Relaxed surfaces of RhAgMg2 (Fm-3m)

Miller indices refer to the conventional cell with roughly a = 6.4 Å. A slab's termination, or an adsorbate's site, needn't be the most stable one. Unless it was free, the lattice is the bulk crystal's, which may come from another functional.

A (110) slab (7 Ag, 14 Mg and 7 Rh atoms), relaxed in PBEsol:
28
Lattice="4.4787 0 0 0 6.3339 0 0 0 27.8362" pbc="T T F"
Mg 2.239 1.511 7.063
Mg 2.239 4.823 7.063
Ag 0 3.167 7.304
Rh 0 0 7.422
Rh 2.239 3.167 9.346
Ag 2.239 0 9.418
Mg 0 1.587 9.494
Mg 0 4.747 9.494
Rh 0 0 11.705
Mg 2.239 1.589 11.658
Ag 0 3.167 11.71
Mg 2.239 4.745 11.658
Ag 2.239 0 13.918
Mg 0 1.58 13.918
Rh 2.239 3.167 13.918
Mg 0 4.753 13.918
Rh 0 0 16.131
Ag 0 3.167 16.126
Mg 2.239 1.589 16.178
Mg 2.239 4.745 16.178
Mg 0 1.587 18.343
Mg 0 4.747 18.343
Ag 2.239 0 18.419
Rh 2.239 3.167 18.49
Rh 0 0 20.414
Ag 0 3.167 20.532
Mg 2.239 1.511 20.773
Mg 2.239 4.823 20.773

A (111) slab (8 Ag, 16 Mg and 8 Rh atoms), relaxed in PBEsol:
32
Lattice="4.4787 0 0 0 7.7574 0 0 0 29.0275" pbc="T T F"
Ag 0 2.609 7.508
Mg 2.239 1.096 8.043
Mg 0 5.305 8.075
Rh 2.239 3.779 9.01
Rh 0 0.057 9.185
Mg 2.239 6.407 9.792
Mg 0 2.616 10.065
Ag 2.239 1.238 10.85
Ag 0 5.222 10.853
Mg 2.239 3.872 11.731
Mg 0 0.005 11.829
Rh 2.239 6.449 12.65
Rh 0 2.598 12.725
Mg 2.239 1.276 13.587
Mg 0 5.186 13.612
Ag 2.239 3.87 14.471
Ag 0 0.009 14.556
Mg 0 2.603 15.44
Mg 2.239 6.45 15.415
Rh 2.239 1.281 16.302
Rh 0 5.188 16.378
Mg 2.239 3.874 17.198
Mg 0 0.007 17.296
Ag 0 2.641 18.177
Ag 2.239 6.414 18.174
Mg 2.239 1.263 18.962
Mg 0 5.229 19.235
Rh 2.239 3.822 19.842
Rh 0 0.099 20.018
Mg 0 2.783 20.985
Mg 2.239 6.331 20.953
Ag 2.239 1.27 21.519

A (331) slab (14 Ag, 28 Mg and 14 Rh atoms), relaxed in PBEsol:
56
Lattice="8.9575 0 0 2.2394 9.7612 0 0 0 24.5717" pbc="T T F"
Ag 4.474 2.866 7.485
Mg 2.079 1.529 7.558
Mg 6.879 1.552 7.569
Mg 8.904 8.293 8.14
Rh 4.479 0.111 8.156
Mg 4.531 8.28 8.174
Rh 2.238 9.686 8.215
Ag 2.209 6.732 8.685
Ag 6.746 6.677 8.743
Mg 8.975 4.987 8.817
Mg 4.461 5.153 8.911
Rh 2.301 3.582 9.393
Rh 6.658 3.626 9.404
Mg 8.954 2.124 9.657
Mg 4.487 2.023 9.928
Ag 2.209 0.504 10.127
Ag 6.753 0.507 10.128
Mg 6.721 8.736 10.524
Mg 2.239 8.686 10.556
Rh 8.949 7.148 10.723
Rh 4.488 7.168 10.788
Mg 2.225 5.634 11.168
Mg 6.729 5.647 11.239
Ag 8.959 4.119 11.489
Ag 4.475 4.188 11.536
Mg 2.242 2.592 11.918
Mg 6.717 2.608 11.928
Rh 8.955 1.056 12.207
Rh 4.482 0.999 12.365
Mg 8.959 9.209 12.644
Mg 4.476 9.224 12.654
Ag 2.243 7.629 13.036
Ag 6.716 7.697 13.083
Mg 8.947 6.169 13.333
Mg 4.494 6.182 13.403
Rh 2.23 4.648 13.783
Rh 6.727 4.668 13.849
Mg 4.479 3.13 14.015
Mg 8.954 3.08 14.048
Ag 6.684 1.548 14.444
Ag 2.27 1.551 14.444
Mg 8.95 0.032 14.643
Mg 6.722 9.692 14.914
Rh 4.417 8.234 15.178
Rh 9.017 8.19 15.168
Mg 2.257 6.663 15.661
Ag 8.929 5.139 15.828
Mg 6.701 6.829 15.755
Ag 4.509 5.084 15.887
Rh 8.957 1.944 16.416
Rh 4.48 2.131 16.356
Mg 2.187 3.536 16.397
Mg 6.771 3.524 16.431
Mg 2.399 0.526 17.014
Mg 6.557 0.503 17.002
Ag 2.244 8.95 17.086

A (210) slab (16 Ag, 32 Mg and 16 Rh atoms), relaxed in PBEsol:
64
Lattice="6.3339 0 0 0 14.163 0 0 0 25.7304" pbc="T T F"
Ag 3.167 0.285 7.34
Rh 0 0.032 7.534
Mg 1.532 12.087 7.794
Mg 4.802 12.087 7.794
Mg 1.592 4.8 7.972
Mg 4.742 4.8 7.972
Ag 0 2.688 8.455
Rh 3.167 2.827 8.715
Ag 3.167 10.034 8.695
Rh 0 10.077 8.807
Mg 1.513 7.863 9.164
Mg 4.821 7.863 9.164
Mg 1.591 0.73 9.433
Mg 4.743 0.73 9.433
Rh 0 5.725 9.927
Ag 3.167 5.736 10.017
Rh 3.167 12.721 9.953
Ag 0 12.751 10.02
Mg 1.561 3.552 10.702
Mg 4.773 3.552 10.702
Mg 1.592 10.647 10.802
Mg 4.742 10.647 10.802
Ag 0 8.505 11.414
Rh 3.167 8.468 11.366
Rh 0 1.428 11.524
Ag 3.167 1.466 11.519
Mg 1.603 13.437 12.121
Mg 4.731 13.437 12.121
Mg 1.573 6.4 12.154
Mg 4.76 6.4 12.154
Ag 0 4.257 12.817
Rh 3.167 4.252 12.829
Rh 0 11.327 12.901
Ag 3.167 11.322 12.914
Mg 1.564 2.143 13.609
Mg 4.77 2.143 13.609
Mg 1.593 9.179 13.577
Mg 4.74 9.179 13.577
Ag 0 14.113 14.211
Rh 3.167 14.152 14.206
Ag 3.167 7.075 14.316
Rh 0 7.112 14.364
Mg 1.575 4.932 14.929
Mg 4.758 4.932 14.929
Mg 1.606 12.027 15.029
Mg 4.728 12.027 15.029
Ag 3.167 2.828 15.71
Ag 0 9.843 15.714
Rh 0 2.858 15.777
Rh 3.167 9.854 15.803
Mg 1.576 0.687 16.298
Mg 4.758 0.687 16.298
Mg 1.654 7.716 16.566
Mg 4.68 7.716 16.566
Rh 3.167 5.502 16.924
Ag 0 5.546 17.036
Rh 0 12.753 17.016
Ag 3.167 12.892 17.276
Mg 1.575 10.78 17.759
Mg 4.759 10.78 17.759
Mg 1.635 3.492 17.937
Mg 4.699 3.492 17.937
Rh 3.167 1.384 18.196
Ag 0 1.131 18.391
